Relaxed structures from a DFT study of the reaction Mo(C6H6)(CO)3* → Mo(CO)3* + C6H6* on Mo(110) precovered with 11.4 O per nm²

They can include metastable forms and reference structures, such as a clean host or a free molecule. Learned potentials proposed many of the starting structures, and made any amorphous part.

A slab (Mo100O20), relaxed in rev-vdW-DF2 with the first 50 atoms held:
120
Lattice="13.6343 0 0 -4.5448 12.8545 0 0 0 25" pbc="T T F"
Mo 0 0 6
Mo 2.727 0 6
Mo 5.454 0 6
Mo 8.181 0 6
Mo 10.907 0 6
Mo -0.909 2.571 6
Mo 1.818 2.571 6
Mo 4.545 2.571 6
Mo 7.272 2.571 6
Mo 9.998 2.571 6
Mo -1.818 5.142 6
Mo 0.909 5.142 6
Mo 3.636 5.142 6
Mo 6.363 5.142 6
Mo 9.089 5.142 6
Mo -2.727 7.713 6
Mo 0 7.713 6
Mo 2.727 7.713 6
Mo 5.454 7.713 6
Mo 8.181 7.713 6
Mo -3.636 10.284 6
Mo -0.909 10.284 6
Mo 1.818 10.284 6
Mo 4.545 10.284 6
Mo 7.272 10.284 6
Mo 0.909 1.286 8.226
Mo 3.636 1.286 8.226
Mo 6.363 1.286 8.226
Mo 9.089 1.286 8.226
Mo 11.816 1.286 8.226
Mo 0 3.856 8.226
Mo 2.727 3.856 8.226
Mo 5.454 3.856 8.226
Mo 8.181 3.856 8.226
Mo 10.907 3.856 8.226
Mo -0.909 6.427 8.226
Mo 1.818 6.427 8.226
Mo 4.545 6.427 8.226
Mo 7.272 6.427 8.226
Mo 9.999 6.427 8.226
Mo -1.818 8.998 8.226
Mo 0.909 8.998 8.226
Mo 3.636 8.998 8.226
Mo 6.363 8.998 8.226
Mo 9.089 8.998 8.226
Mo -2.727 11.569 8.226
Mo 0 11.569 8.226
Mo 2.727 11.569 8.226
Mo 5.454 11.569 8.226
Mo 8.181 11.569 8.226
Mo 8.148 0.098 10.443
Mo 1.853 2.518 10.439
Mo 4.541 2.611 10.412
Mo 7.248 2.662 10.447
Mo 0.903 5.081 10.42
Mo 2.674 7.729 10.445
Mo 4.504 10.357 10.45
Mo 5.407 0.047 10.48
Mo 10.897 0.034 10.465
Mo 9.987 2.617 10.458
Mo 12.725 2.567 10.451
Mo 3.608 5.148 10.457
Mo 11.811 5.144 10.463
Mo 6.333 5.223 10.467
Mo 9.079 5.181 10.461
Mo -0.007 7.688 10.469
Mo 8.155 7.739 10.463
Mo 10.902 7.699 10.457
Mo 5.398 7.777 10.468
Mo -0.894 10.259 10.528
Mo 1.761 10.321 10.483
Mo 7.251 10.305 10.468
Mo 9.987 10.257 10.45
Mo -4.542 12.847 10.46
Mo -1.806 12.821 10.479
Mo 0.801 1.196 12.629
Mo 0.038 3.71 12.586
Mo 2.734 3.688 12.578
Mo 1.783 6.179 12.619
Mo 4.39 6.718 12.635
Mo 3.513 9.4 12.64
Mo 2.616 11.993 12.64
Mo 11.696 1.264 12.653
Mo 8.972 1.463 12.715
Mo 6.219 1.712 12.655
Mo 10.875 3.831 12.713
Mo 8.108 4.039 12.712
Mo 5.389 4.229 12.7
Mo -0.906 6.268 12.665
Mo 9.916 6.447 12.716
Mo 7.169 6.607 12.717
Mo -1.889 8.852 12.692
Mo 8.991 9.015 12.721
Mo 6.238 9.148 12.733
Mo -2.841 11.44 12.674
Mo 8.069 11.569 12.715
Mo 5.323 11.72 12.719
Mo 3.638 0.957 12.799
Mo 0.964 8.643 12.803
Mo 0.109 11.212 12.971
O 4.327 2.689 13.619
O 5.57 0.062 13.72
O 2.686 7.695 13.656
O 1.905 10.349 13.7
O -1.223 4.619 13.832
O -4.116 12.518 13.849
O 10.472 2.218 13.898
O 7.659 2.416 13.894
O 9.566 4.804 13.901
O 6.739 4.978 13.915
O -2.19 7.195 13.872
O 8.617 7.391 13.923
O 5.76 7.505 13.878
O -0.422 9.508 13.93
O -3.18 9.825 13.893
O 7.679 9.967 13.921
O 4.915 10.113 13.918
O -1.388 12.2 13.863
O 6.787 12.558 13.894
O 4.024 12.704 13.908
